Relaxed point defects in CuAlSi2Zn2O8 (R3)

Each is one defect in a periodic cell, named by the atoms that it adds and removes. Nearby atoms may have rearranged, and its site needn't be the most stable one. Unless it was free, the lattice is the bulk crystal's, which may come from another functional.

O in place of one Zn atom (Al6Cu6O49Si12Zn11, charge -3, atomic moments summing to 1 μB), loosely relaxed in r2SCAN:
84
Lattice="6.911 3.9901 -6.1498 -6.911 3.9901 -6.1498 0 7.9801 6.1498" pbc="T T T"
O -1.969 6.741 -9.706
O 2.123 6.755 -9.728
O 0.034 10.485 -9.72
Al 2.877 7.77 -8.533
Al -1.209 10.534 -8.507
Al -1.52 5.682 -8.404
O 2.429 7.167 -6.922
Zn -3.023 8.326 -6.925
Zn 1.64 10.351 -6.903
O -0.411 10.469 -6.89
O -2.022 6.423 -6.842
Zn 1.405 5.473 -6.617
O -2.224 4.054 -5.523
O -0.011 5.331 -5.462
Si -1.576 5.567 -5.459
Cu 5.743 6.615 -5.471
O 4.465 8.173 -5.495
O -2.265 11.796 -5.49
Cu -4.35 3.63 -5.379
Si 2.884 7.848 -5.435
O -2.146 9.133 -5.391
O 2.072 9.28 -5.386
Si -1.272 10.515 -5.449
Cu -1.671 13.94 -5.41
O -4.952 5.597 -5.181
O 4.729 4.848 -5.147
O 0.336 13.482 -5.076
O 2.49 6.84 -4.312
O -0.303 10.577 -4.187
O -2.062 6.325 -4.118
Si 4.156 4.196 -3.787
Si -5.269 6.346 -3.804
Zn -2.635 8.128 -3.778
O -4.39 11.165 -3.762
O 2.17 12.069 -3.751
O 2.594 3.972 -3.688
O -4.614 7.835 -3.738
Zn 1.526 10.171 -3.738
Si 1.204 13.381 -3.727
Cu -1.027 5.621 -2.582
O -2.315 3.662 -2.532
O 4.688 5.098 -2.466
O -4.726 5.432 -2.501
Cu 2.414 7.272 -2.461
O 4.779 7.998 -2.461
Si -1.348 2.356 -2.417
Si 5.363 9.517 -2.433
O -2.38 12.148 -2.352
O 0.236 13.396 -2.377
Cu -0.942 10.453 -2.317
Si -3.992 11.907 -2.332
O 0.678 6.474 -2.122
O -2.311 8.917 -2.074
O 1.983 9.46 -2.041
O -0.411 2.094 -1.154
O 4.821 10.32 -1.156
O -4.488 10.991 -1.121
O -0.485 4.805 -0.9
Zn 1.426 2.39 -0.736
O 1.995 4.231 -0.694
Si 1.027 5.63 -0.739
O -4.491 8.113 -0.711
Si -2.859 8.267 -0.712
Zn -5.773 9.619 -0.65
Si 1.629 10.262 -0.701
Zn 4.257 12.114 -0.713
O 2.296 11.746 -0.647
O 2.447 6.658 -0.494
O 0.003 10.43 -0.487
O -2.31 6.804 -0.384
Al -1.388 5.601 0.486
O -2.365 9.199 0.583
O 2.129 9.372 0.62
Al 2.9 7.763 0.734
Al -1.252 10.589 0.718
O 0.37 6.076 0.822
Zn -2.808 8.002 2.184
O -1.901 6.267 2.282
O -0.453 10.356 2.312
Zn 1.581 10.407 2.322
Zn 1.329 5.529 2.377
O -2.35 9.047 3.729
O 0.089 5.433 3.863
O 2.18 9.364 3.859

O in place of one Si atom (Al6Cu6O49Si11Zn12, charge -2), loosely relaxed in r2SCAN:
84
Lattice="6.911 3.9901 -6.1498 -6.911 3.9901 -6.1498 0 7.9801 6.1498" pbc="T T T"
O -2.038 6.707 -9.705
O 2.327 6.854 -9.721
O 0.036 10.494 -9.662
Al 2.896 7.855 -8.468
Al -1.654 5.596 -8.377
Al -1.2 10.502 -8.438
Zn 1.245 5.456 -6.956
O 2.45 7.109 -6.881
Zn -2.884 8.193 -6.908
O -2.037 6.432 -6.821
O -0.444 10.304 -6.834
Zn 1.597 10.411 -6.776
O 4.509 8.175 -5.564
O -2.01 4.138 -5.534
Si 2.923 7.825 -5.454
O 0.181 12.568 -5.498
Si -1.504 5.667 -5.418
O -2.358 9.162 -5.378
O 2.116 9.233 -5.355
Si -1.311 10.43 -5.398
O -2.315 11.714 -5.43
O 0.132 5.708 -5.309
Cu 5.892 6.548 -5.264
Cu -1.368 13.771 -5.289
O 4.716 4.837 -5.171
O -4.957 5.515 -5.086
O 2.615 6.908 -4.184
O 0.811 12.646 -4.174
O -2.121 6.423 -4.148
O -0.398 10.18 -4.118
O 2.059 11.839 -4.146
O -0.439 2.586 -3.751
Si 4.183 4.189 -3.808
O 2.558 4.039 -3.725
Zn 1.263 5.584 -3.747
Si -5.249 6.329 -3.735
O -4.602 7.821 -3.732
Zn -2.617 8.238 -3.669
Zn 1.468 10.03 -3.664
O 5.026 10.247 -3.711
O 4.658 5.089 -2.482
O -2.662 12.184 -2.493
O -2.27 3.934 -2.359
O -4.757 5.486 -2.386
Si -4.223 11.902 -2.36
Si -1.324 2.616 -2.326
Cu -1.662 6.086 -2.279
Cu 2.685 7.516 -2.316
O 4.821 7.998 -2.295
Si 5.404 9.533 -2.304
Cu -0.72 10.92 -2.299
O 0.352 5.585 -2.057
O -2.158 9.064 -2.004
O 2.067 9.458 -1.958
O -0.135 12.906 -1.919
O -4.64 11.06 -1.073
O -0.392 2.568 -1.038
O 4.951 10.358 -0.999
O -4.31 8.053 -0.772
Zn 4.28 12.149 -0.794
O 2.113 4.145 -0.673
Si 1.181 5.474 -0.694
Si -2.709 8.328 -0.688
Zn -5.66 9.494 -0.663
Zn 1.453 2.275 -0.609
Si 1.718 10.294 -0.633
O 2.336 11.796 -0.628
O 2.146 6.783 -0.46
O -2.011 6.863 -0.424
O 0.123 10.375 -0.331
O 0.175 5.459 0.628
O -2.345 9.274 0.636
O 2.28 9.429 0.69
Al -1.589 5.714 0.819
Al 2.873 7.755 0.799
Al -1.19 10.617 0.758
Cu -4.665 11.361 0.794
Zn 1.224 5.402 2.335
Zn -3.566 9.227 2.285
Zn 1.557 10.384 2.318
O 2.243 7.144 2.368
O -2.3 9.276 3.792
O 0.127 5.38 3.889
O 1.925 9.345 3.872

Cu in place of one O atom (Al6Cu7O47Si12Zn12, charge +1), loosely relaxed in r2SCAN:
84
Lattice="6.911 3.9901 -6.1498 -6.911 3.9901 -6.1498 0 7.9801 6.1498" pbc="T T T"
O -2.136 6.82 -9.693
O 2.127 6.789 -9.743
O -0.027 10.411 -9.721
Al -1.582 5.678 -8.47
Al 2.843 7.784 -8.484
Al -1.234 10.535 -8.475
O -1.948 6.348 -6.86
O 2.414 7.112 -6.873
Zn -2.867 8.127 -6.869
O -0.42 10.312 -6.885
Zn 1.63 10.333 -6.891
Zn 1.225 5.466 -6.833
O -2.124 4.023 -5.575
O -2.247 11.666 -5.555
O 4.488 8.13 -5.517
Si -1.289 10.328 -5.465
Si -1.583 5.547 -5.425
Cu 6.014 6.491 -5.407
Si 2.891 7.837 -5.43
O 2.123 9.283 -5.355
O 0.051 5.513 -5.325
O -2.165 9.001 -5.304
O 4.581 4.974 -5.096
O -4.944 5.47 -5.11
Cu -0.396 12.629 -5.077
O -2.19 6.295 -4.161
O 2.483 6.925 -4.187
O -0.287 10.63 -4.233
O -0.419 2.515 -3.808
Si -5.313 6.28 -3.774
O -4.476 11.119 -3.804
Si 1.243 13.398 -3.753
O 2.442 4.07 -3.68
Si 4.041 4.318 -3.733
Zn 1.144 5.602 -3.703
O -4.693 7.784 -3.693
Zn -2.734 8.066 -3.661
Zn 1.581 10.213 -3.731
O 2.231 12.104 -3.638
O -2.343 3.825 -2.484
O -2.398 12.135 -2.514
Si -1.293 2.591 -2.382
O 4.556 5.164 -2.402
O -4.8 5.408 -2.442
O 4.866 8.076 -2.383
Si -4.002 11.84 -2.37
O 0.194 13.465 -2.421
Cu -1.704 5.954 -2.279
Cu 2.61 7.555 -2.33
Si 5.409 9.604 -2.308
Cu -0.948 10.455 -2.302
O 0.316 5.578 -1.982
O -2.286 8.935 -2.021
O 2.02 9.507 -2.022
O -0.326 2.669 -1.122
O 4.779 10.46 -1.103
O -4.398 10.915 -1.133
Zn 1.495 2.237 -0.657
Si 1.206 5.449 -0.654
Si -2.805 8.242 -0.669
Si 1.66 10.294 -0.674
Zn 4.135 12.322 -0.712
O 2.144 4.118 -0.614
O -4.428 8.06 -0.6
O 2.244 11.813 -0.606
O 2.209 6.743 -0.475
Zn -5.717 9.612 -0.468
O 0.037 10.408 -0.474
O -2.142 6.755 -0.447
O -2.28 9.119 0.649
O 2.226 9.424 0.646
O 0.209 5.478 0.687
Al 2.905 7.772 0.74
Cu 5.067 10.402 0.74
Al -1.212 10.539 0.731
Cu -4.405 11.462 0.71
Al -1.563 5.642 0.768
Zn -2.756 8.159 2.34
Zn 1.264 5.47 2.432
O -1.879 6.359 2.388
Zn 1.586 10.331 2.365
O -2.188 9.204 3.838
O 2.155 9.298 3.882
O 0.127 5.575 3.985

Cu in place of one O atom (Al6Cu7O47Si12Zn12, charge -1), loosely relaxed in r2SCAN:
84
Lattice="6.911 3.9901 -6.1498 -6.911 3.9901 -6.1498 0 7.9801 6.1498" pbc="T T T"
O -2.26 6.775 -9.632
O 2.032 6.832 -9.608
O -0.114 10.366 -9.632
Al -1.684 5.706 -8.414
Al 2.779 7.834 -8.403
Al -1.355 10.477 -8.407
Zn 1.763 10.683 -6.881
Zn 1.232 5.471 -6.804
O -2.044 6.4 -6.8
O 2.367 7.176 -6.789
Zn -2.824 8.256 -6.787
O -0.858 9.942 -6.821
O -2.164 4.069 -5.529
O -2.376 11.709 -5.496
Cu -0.489 14.175 -5.457
Si -1.634 5.589 -5.382
Cu 5.956 6.418 -5.356
Si 2.872 7.921 -5.378
O 4.495 8.073 -5.405
O 2.287 9.449 -5.375
Si -1.508 10.348 -5.379
Cu 0.442 12.048 -5.444
O 0.007 5.591 -5.328
O 4.597 4.89 -5.113
O -5.126 5.391 -5.084
O -2.495 9.099 -5.041
O -0.368 10.596 -4.246
O -2.222 6.307 -4.093
O 2.353 7.106 -4.109
O -4.75 7.714 -3.864
O -0.472 2.544 -3.76
O 2.365 4.089 -3.834
Si 3.988 4.238 -3.78
Zn 1.491 10.221 -3.759
Zn 1.145 5.655 -3.741
Si -5.412 6.246 -3.743
O 4.929 10.369 -3.677
O 2.056 12.221 -3.69
Si 1.011 13.545 -3.721
Zn -2.791 8.033 -3.427
O 4.364 5.18 -2.476
O -2.405 3.771 -2.399
O -4.819 5.47 -2.392
O -2.51 12.138 -2.412
Si -1.35 2.538 -2.341
O 4.89 8.108 -2.29
Si 5.501 9.623 -2.269
Cu -1.561 10.479 -2.343
Si -4.139 11.89 -2.35
O 0.084 13.464 -2.311
Cu -1.704 5.803 -2.244
Cu 2.73 7.719 -2.219
O 0.316 5.554 -2.037
O -1.283 8.653 -2.016
O 1.969 9.609 -2.031
O -3.742 8.202 -1.45
O -0.377 2.613 -1.083
O -4.573 10.968 -1.13
Zn -5.461 9.22 -0.956
O 5.194 10.432 -0.9
Si -2.262 8.206 -0.804
O 2.149 4.148 -0.677
Si 1.173 5.449 -0.697
Si 1.637 10.398 -0.674
O 2.336 11.871 -0.672
Zn 4.277 12.134 -0.691
Zn 1.481 2.303 -0.61
O 2.1 6.783 -0.458
O -1.973 6.675 -0.361
O 0.072 10.649 -0.379
O 0.186 5.396 0.643
O -2.134 9.088 0.606
O 2.159 9.481 0.623
Al 2.827 7.842 0.726
Cu -5.037 11.377 0.703
Al -1.217 10.622 0.76
Al -1.561 5.583 0.905
Zn 1.386 5.452 2.223
O 2.326 7.226 2.342
Zn -2.918 8.206 2.285
Zn 1.526 10.361 2.348
O 0.188 5.579 3.678
O -2.208 9.128 3.823
O 2.085 9.369 3.898

Cu in place of one O atom (Al6Cu7O47Si12Zn12, charge -3), relaxed in r2SCAN:
84
Lattice="6.911 3.9901 -6.1498 -6.911 3.9901 -6.1498 0 7.9801 6.1498" pbc="T T T"
O 2.1 6.74 -9.655
O -2.261 6.85 -9.67
O 0.031 10.331 -9.707
Al -1.596 5.769 -8.492
Al 2.766 7.796 -8.452
Al -1.229 10.391 -8.509
O 0.153 5.501 -8.431
Zn -2.885 8.17 -6.896
O -0.774 9.756 -6.916
Zn 1.343 5.425 -6.828
O -1.978 6.386 -6.847
O 2.337 7.168 -6.825
Zn 1.436 10.792 -6.702
Cu -5.404 3.864 -5.669
O -2.094 4.061 -5.554
Cu 6.331 4.978 -5.564
O -2.255 11.601 -5.609
O 4.412 8.09 -5.454
Si -1.432 10.193 -5.478
O 0.081 5.526 -5.389
Si -1.557 5.574 -5.433
Si 2.81 7.938 -5.413
O 2.152 9.438 -5.406
Cu -0.042 12.29 -5.398
Cu -0.426 14.573 -5.349
O -2.52 9.025 -5.186
O 4.367 5.058 -5.129
O -4.666 5.683 -5.021
O -0.43 10.369 -4.223
O -2.005 6.337 -4.111
O 2.282 7.132 -4.129
O 2.31 4.073 -3.783
Si 3.919 4.293 -3.795
Zn 1.459 10.248 -3.77
O -4.479 11.193 -3.84
O -0.451 2.541 -3.73
Zn 1.106 5.668 -3.744
Si -5.251 6.312 -3.657
O 4.893 10.307 -3.736
O 2.084 12.152 -3.654
Si 1.038 13.483 -3.741
O -4.666 7.838 -3.549
Zn -2.712 8.022 -3.535
O 4.344 5.219 -2.499
O -2.435 12.225 -2.523
O -2.407 3.757 -2.436
O 4.982 7.999 -2.419
Cu -1.571 10.525 -2.373
Si -4.044 11.883 -2.377
Si -1.334 2.543 -2.296
O -4.743 5.46 -2.342
Cu 2.875 7.759 -2.263
Si 5.43 9.57 -2.312
Cu -1.739 5.769 -2.212
O 0.329 5.598 -2.015
O -1.681 8.684 -1.995
O 1.89 9.521 -2.048
O -4.344 10.938 -1.145
O -0.408 2.691 -1.021
O 4.825 10.212 -0.989
O -4.019 8.159 -0.831
Zn -5.613 9.46 -0.768
O 2.104 4.073 -0.686
Si 1.185 5.41 -0.681
Si -2.445 8.175 -0.658
Si 1.668 10.322 -0.677
O 2.375 11.785 -0.678
Zn 4.379 12.036 -0.665
Zn 1.39 2.167 -0.59
O 2.16 6.716 -0.461
O -1.937 6.662 -0.382
O 0.101 10.551 -0.358
O 2.227 9.411 0.616
O 0.203 5.368 0.671
Al 2.936 7.78 0.68
O -2.066 9.056 0.702
Al -1.185 10.597 0.786
Al -1.568 5.521 0.857
Zn 1.344 5.5 2.304
Zn 1.535 10.309 2.326
Zn -2.904 8.179 2.351
O 0.127 5.746 3.731
O -2.172 9.117 3.859
O 2.12 9.335 3.865

Cu in place of one O atom (Al6Cu7O47Si12Zn12, charge -2, atomic moments summing to 0.6 μB), loosely relaxed in r2SCAN:
84
Lattice="6.911 3.9901 -6.1498 -6.911 3.9901 -6.1498 0 7.9801 6.1498" pbc="T T T"
O 0.089 10.41 -9.776
O 2.124 6.679 -9.674
O -2.202 6.819 -9.658
Al -1.183 10.472 -8.605
Al -1.544 5.69 -8.491
Al 2.816 7.742 -8.504
O 0.218 5.471 -8.317
O -0.454 10.203 -6.972
O -1.945 6.348 -6.853
O 2.396 7.154 -6.857
Zn -2.907 8.08 -6.942
Zn 1.595 10.391 -6.896
Zn 1.383 5.433 -6.739
Cu -5.362 3.913 -5.712
Cu 6.354 5.11 -5.694
O -2.237 11.637 -5.599
O -2.073 4.056 -5.531
O 4.46 8.145 -5.52
Si -1.305 10.285 -5.546
Si -1.536 5.566 -5.416
Si 2.881 7.875 -5.427
O -2.249 8.996 -5.386
O 2.105 9.324 -5.37
O 0.101 5.52 -5.32
O 4.364 5.027 -5.114
O -4.607 5.692 -5.097
Cu -0.485 12.617 -5.064
Cu -0.393 14.854 -5.074
O -0.356 10.461 -4.264
O 2.412 7.014 -4.163
O -2.014 6.357 -4.115
Si 3.984 4.271 -3.753
Si -5.201 6.336 -3.754
O 4.918 10.354 -3.795
O -4.428 11.122 -3.822
O 2.373 4.049 -3.651
Zn 1.149 5.636 -3.694
Zn -2.658 8.098 -3.685
Zn 1.507 10.208 -3.739
O -4.615 7.853 -3.609
O 2.075 12.093 -3.64
Si 1.055 13.416 -3.644
O -2.361 3.755 -2.486
O 4.518 5.172 -2.454
O 4.891 7.998 -2.521
O -2.372 12.14 -2.509
O -4.727 5.42 -2.433
Si 5.349 9.56 -2.367
Si -3.97 11.822 -2.358
Si -1.332 2.504 -2.322
Cu 2.782 7.596 -2.275
Cu -0.995 10.528 -2.275
Cu -1.763 5.809 -2.2
O 0.314 5.621 -1.988
O -2.203 8.895 -2.009
O 1.873 9.442 -2.03
O 4.653 10.203 -1.104
O -4.324 10.88 -1.134
O -0.391 2.644 -1.048
Zn 1.452 2.191 -0.673
Si 1.187 5.45 -0.66
Si -2.803 8.25 -0.665
Si 1.628 10.259 -0.673
O 2.095 4.101 -0.641
O -4.416 8.09 -0.634
Zn -5.837 9.652 -0.573
O 2.302 11.73 -0.605
Zn 4.329 11.991 -0.628
O 2.211 6.721 -0.462
O -2.142 6.761 -0.444
O 0.013 10.417 -0.426
O 2.171 9.373 0.642
O 0.186 5.484 0.67
Al 2.936 7.773 0.721
O -2.302 9.111 0.674
Al -1.594 5.632 0.768
Al -1.252 10.543 0.772
Zn 1.557 10.292 2.345
Zn 1.292 5.492 2.382
Zn -2.919 8.188 2.371
O -0.454 10.418 2.386
O 0.066 5.618 3.815
O -2.217 9.114 3.897
O 2.178 9.283 3.853

Cu in place of one Zn atom (Al6Cu7O48Si12Zn11, charge -1), loosely relaxed in r2SCAN:
84
Lattice="6.911 3.9901 -6.1498 -6.911 3.9901 -6.1498 0 7.9801 6.1498" pbc="T T T"
O -2.159 6.742 -9.689
O 2.122 6.76 -9.713
O -0.007 10.458 -9.7
Al -1.597 5.626 -8.467
Al 2.819 7.769 -8.472
Al -1.234 10.546 -8.471
Cu 1.288 5.479 -6.876
O -1.964 6.337 -6.86
Zn -2.822 8.146 -6.86
Zn 1.591 10.302 -6.858
O -0.433 10.458 -6.863
O 2.412 7.242 -6.849
O -2.14 4.028 -5.554
O 4.504 8.136 -5.491
O -2.338 11.766 -5.534
Cu -4.311 3.543 -5.384
Si -1.575 5.555 -5.416
Cu 5.963 6.462 -5.396
Si 2.894 7.877 -5.416
Si -1.302 10.52 -5.428
Cu -1.651 13.96 -5.381
O 0.024 5.493 -5.277
O -2.186 9.144 -5.346
O 2.168 9.346 -5.298
O 4.621 4.931 -5.09
O -4.979 5.496 -5.112
O 0.341 13.477 -5.118
O -2.244 6.338 -4.189
O 2.497 6.973 -4.162
O -0.326 10.607 -4.178
O -0.45 2.48 -3.796
Zn 1.203 5.582 -3.784
Si -5.298 6.302 -3.766
O -4.523 11.09 -3.789
O 2.485 4.055 -3.656
Si 4.099 4.241 -3.744
O -4.655 7.798 -3.709
Zn -2.688 8.152 -3.726
Zn 1.51 10.234 -3.687
O 2.171 12.102 -3.704
Si 1.178 13.4 -3.741
O -2.358 3.794 -2.485
O -2.464 12.108 -2.465
O 0.12 13.389 -2.496
Si -1.317 2.556 -2.36
O 4.63 5.116 -2.417
O -4.794 5.422 -2.443
Cu -1.645 5.936 -2.352
O 4.824 8.06 -2.435
Si -4.055 11.827 -2.356
Cu 2.611 7.507 -2.294
Si 5.378 9.585 -2.34
Cu -0.901 10.476 -2.302
O 0.344 5.532 -2.035
O -2.296 8.935 -2.029
O 1.966 9.449 -2.007
O -0.33 2.685 -1.115
O 4.815 10.402 -1.098
O -4.453 10.925 -1.109
Zn 1.491 2.235 -0.666
Si 1.201 5.419 -0.69
Si -2.802 8.223 -0.686
Zn -5.704 9.531 -0.652
Si 1.603 10.251 -0.662
O 2.167 4.111 -0.618
O -4.415 8.013 -0.644
O 2.242 11.711 -0.561
Zn 4.113 12.179 -0.65
O 2.165 6.729 -0.47
O -2.104 6.751 -0.485
O -0.027 10.361 -0.474
O 0.19 5.446 0.644
O -2.306 9.097 0.65
O 2.093 9.355 0.673
Al -1.247 10.533 0.747
Al -1.574 5.654 0.758
Al 2.847 7.757 0.758
Zn 1.577 10.351 2.347
Zn 1.255 5.437 2.358
O -1.904 6.376 2.368
Zn -2.831 8.181 2.376
O 0.099 5.51 3.88
O -2.178 9.152 3.893
O 2.08 9.276 3.867

Cu in place of one Al atom (Al5Cu7O48Si12Zn12, charge -2), loosely relaxed in r2SCAN:
84
Lattice="6.911 3.9901 -6.1498 -6.911 3.9901 -6.1498 0 7.9801 6.1498" pbc="T T T"
O -2.263 6.493 -9.85
O 0.068 10.515 -9.784
O 2.134 6.745 -9.678
O -2.138 8.659 -8.565
Al -1.645 5.596 -8.489
Al 2.828 7.79 -8.465
Zn 1.243 5.45 -6.886
O -1.932 6.295 -6.86
O 2.361 7.13 -6.858
Zn 1.493 10.307 -6.884
Zn -2.791 8.201 -6.849
O -0.361 10.633 -6.722
O 4.447 8.148 -5.594
O -2.121 4.041 -5.467
Cu -4.368 3.614 -5.425
O 0.099 5.434 -5.357
Si -1.533 5.556 -5.423
Si 2.861 7.858 -5.409
Si -1.272 10.575 -5.396
O -2.364 11.796 -5.416
O -2.163 9.184 -5.332
O 2.124 9.316 -5.328
O 4.635 4.86 -5.085
O -4.752 5.544 -5.072
O 0.332 13.523 -5.102
O -2.022 6.408 -4.172
O 2.433 6.978 -4.162
O -0.377 10.637 -4.057
O -0.463 2.465 -3.761
Si 4.133 4.073 -3.773
Zn 1.26 5.544 -3.756
O -4.569 11.099 -3.77
O 2.488 3.991 -3.726
Si -5.266 6.327 -3.748
O -4.561 7.813 -3.671
Zn -2.632 8.189 -3.732
Zn 1.462 10.189 -3.713
O 2.126 12.099 -3.669
Si 1.169 13.415 -3.749
O 4.698 8.305 -2.725
O -2.349 3.838 -2.458
Si 5.387 9.695 -2.45
O -4.758 5.428 -2.417
Cu 5.236 6.52 -2.38
O -2.503 12.065 -2.366
O 0.137 13.434 -2.434
Si -1.341 2.571 -2.338
Cu -1.652 5.966 -2.297
Si -4.101 11.781 -2.312
Cu -0.957 10.519 -2.199
O 0.37 5.493 -2.058
Cu 3.01 7.549 -2.075
O -2.287 8.946 -2.01
O 1.91 9.442 -2.004
O 4.816 10.502 -1.198
O -0.361 2.623 -1.09
O -4.489 10.845 -1.082
Si 1.196 5.406 -0.689
Si -2.812 8.229 -0.681
Zn -5.773 9.427 -0.681
Si 1.601 10.267 -0.67
Zn 1.482 2.235 -0.581
O 2.176 4.112 -0.601
O -4.411 7.993 -0.6
O 2.228 11.771 -0.639
Zn 4.172 12.213 -0.649
O -2.085 6.771 -0.494
O 2.098 6.753 -0.443
O -0.011 10.436 -0.414
O 0.165 5.404 0.619
O -2.324 9.126 0.646
Cu 5.236 9.852 0.579
Al -1.596 5.643 0.744
O 2.102 9.394 0.666
Cu -0.797 2.437 0.814
Al 2.826 7.763 0.78
Al -1.255 10.534 0.784
Zn 1.238 5.359 2.336
O -1.82 6.553 2.269
Zn -2.878 8.216 2.353
Zn 1.572 10.297 2.401
O 0.097 5.6 3.841
O -2.292 9.228 3.881
O 2.036 9.234 3.935

Cu in place of one Al atom (Al5Cu7O48Si12Zn12, charge -1, atomic moments summing to 1 μB), loosely relaxed in r2SCAN:
84
Lattice="6.911 3.9901 -6.1498 -6.911 3.9901 -6.1498 0 7.9801 6.1498" pbc="T T T"
O -2.247 6.535 -9.812
O 0.019 10.501 -9.791
O 2.148 6.732 -9.66
O -2.242 8.762 -8.557
Al -1.636 5.588 -8.484
Al 2.828 7.784 -8.447
Zn 1.25 5.438 -6.89
O -1.933 6.303 -6.865
Zn 1.492 10.303 -6.868
O 2.385 7.113 -6.829
Zn -2.797 8.16 -6.826
O -0.385 10.591 -6.744
O -2.119 4.041 -5.481
O 4.464 8.152 -5.54
O -2.365 11.801 -5.463
Cu -1.637 13.824 -5.516
Cu -4.335 3.613 -5.394
O 0.098 5.448 -5.366
Si -1.535 5.556 -5.427
Cu 6.062 6.427 -5.359
Si 2.874 7.852 -5.387
Si -1.287 10.564 -5.405
O -2.198 9.19 -5.33
O 2.119 9.301 -5.318
O 4.621 4.87 -5.076
O -4.834 5.524 -5.078
O 0.345 13.532 -5.103
O -2.044 6.399 -4.179
O 2.469 6.982 -4.111
O -0.382 10.641 -4.077
O -0.468 2.469 -3.768
Si 4.1 4.089 -3.769
Zn 1.245 5.544 -3.775
O -4.557 11.083 -3.769
O 2.462 3.984 -3.748
Si -5.303 6.305 -3.742
O -4.601 7.789 -3.668
Zn -2.666 8.17 -3.736
Zn 1.456 10.202 -3.723
O 2.13 12.09 -3.672
Si 1.177 13.41 -3.745
O 4.734 8.295 -2.634
O -2.349 3.841 -2.441
O -4.803 5.407 -2.414
Cu 5.335 6.546 -2.441
Si 5.407 9.726 -2.417
O -2.486 12.056 -2.386
O 0.144 13.421 -2.433
Si -1.338 2.574 -2.34
Cu -1.643 5.95 -2.303
Si -4.084 11.778 -2.314
Cu -0.954 10.478 -2.227
O 0.385 5.527 -2.065
Cu 3.004 7.678 -2.114
O -2.305 8.939 -2.024
O 1.916 9.424 -2.01
O 4.826 10.501 -1.155
O -0.35 2.628 -1.094
O -4.474 10.862 -1.071
Si 1.213 5.422 -0.702
Si -2.818 8.224 -0.688
Zn -5.744 9.442 -0.679
Si 1.598 10.258 -0.67
O 2.232 11.756 -0.652
Zn 1.498 2.234 -0.613
O 2.171 4.114 -0.603
O -4.418 7.986 -0.603
Zn 4.17 12.224 -0.649
O -2.093 6.766 -0.498
O 2.167 6.754 -0.495
O -0.015 10.422 -0.435
O 0.19 5.451 0.614
O -2.325 9.122 0.637
Al -1.58 5.659 0.741
O 2.101 9.378 0.657
Al 2.826 7.752 0.79
Al -1.256 10.53 0.775
Zn 1.246 5.366 2.336
O -1.833 6.532 2.29
Zn -2.874 8.224 2.345
Zn 1.556 10.284 2.395
O 0.109 5.602 3.846
O -2.281 9.223 3.88
O 2.058 9.234 3.919

Cu in place of one Si atom (Al6Cu7O48Si11Zn12, charge -3), loosely relaxed in r2SCAN:
84
Lattice="6.911 3.9901 -6.1498 -6.911 3.9901 -6.1498 0 7.9801 6.1498" pbc="T T T"
O -2.156 6.709 -9.708
O 0.037 10.508 -9.708
O 1.86 6.873 -9.645
Al 2.735 7.79 -8.52
Al -1.222 10.5 -8.491
Al -1.695 5.637 -8.41
Zn 1.226 5.369 -7.108
O 2.424 7.074 -6.895
O -0.522 10.179 -6.913
O -1.99 6.495 -6.838
Zn -2.781 8.34 -6.828
Zn 1.498 10.439 -6.73
Zn 1.101 13.361 -6.645
O 4.491 8.162 -5.564
O -2.049 4.195 -5.504
Si 2.892 7.824 -5.485
Si -1.494 5.714 -5.436
O 0.144 5.653 -5.424
Cu 5.936 6.429 -5.37
O 2.087 9.224 -5.356
O -2.471 9.545 -5.398
Si -1.119 10.725 -5.381
O 0.225 11.905 -5.425
Cu -1.077 13.801 -5.441
O -2.254 11.963 -5.35
O 4.677 4.831 -5.158
O -4.952 5.515 -5.092
O -2.006 6.565 -4.176
O 2.63 6.84 -4.236
Cu 0.948 13.241 -4.168
O -0.492 9.946 -4.053
O -0.452 2.61 -3.761
Si 4.109 4.194 -3.797
Zn 1.214 5.566 -3.818
O -4.539 7.811 -3.751
Zn -2.467 8.436 -3.79
O 2.487 4.034 -3.724
Si -5.233 6.341 -3.734
Zn 1.408 10.265 -3.695
O -4.602 11.12 -3.732
O 2.318 11.888 -3.509
Cu 2.531 7.867 -2.645
O -2.422 3.817 -2.482
O 4.588 5.131 -2.514
O -4.761 5.495 -2.386
O 4.841 8.033 -2.384
Si -1.325 2.629 -2.333
Cu -1.654 5.986 -2.322
Si 5.466 9.536 -2.328
Cu -0.882 10.83 -2.285
Si -4.24 11.855 -2.27
O -2.67 12.177 -2.322
O -0.096 13.023 -2.253
O 0.396 5.625 -2.074
O -2.206 9.043 -1.988
O 1.951 9.475 -1.904
O -0.359 2.819 -1.076
O 4.986 10.375 -1.046
O -4.683 10.978 -1.018
O 2.187 4.175 -0.692
Si 1.242 5.502 -0.711
O -4.323 8.049 -0.689
Si -2.729 8.296 -0.679
Zn 4.197 12.117 -0.747
Zn 1.472 2.338 -0.603
Si 1.643 10.269 -0.564
O 2.169 6.811 -0.462
O 2.295 11.759 -0.49
O -2.021 6.823 -0.447
O 0.041 10.467 -0.35
O 0.217 5.437 0.613
O -2.269 9.19 0.667
O 2.171 9.365 0.737
Al -1.542 5.66 0.755
Al 2.939 7.711 0.816
Al -1.255 10.653 0.778
Cu -5.003 11.285 0.843
Zn 1.313 5.395 2.34
O -1.784 6.33 2.389
Zn -2.827 8.195 2.355
Zn 1.554 10.342 2.364
O 0.175 5.375 3.881
O -2.075 9.165 3.882
O 1.876 9.292 3.925
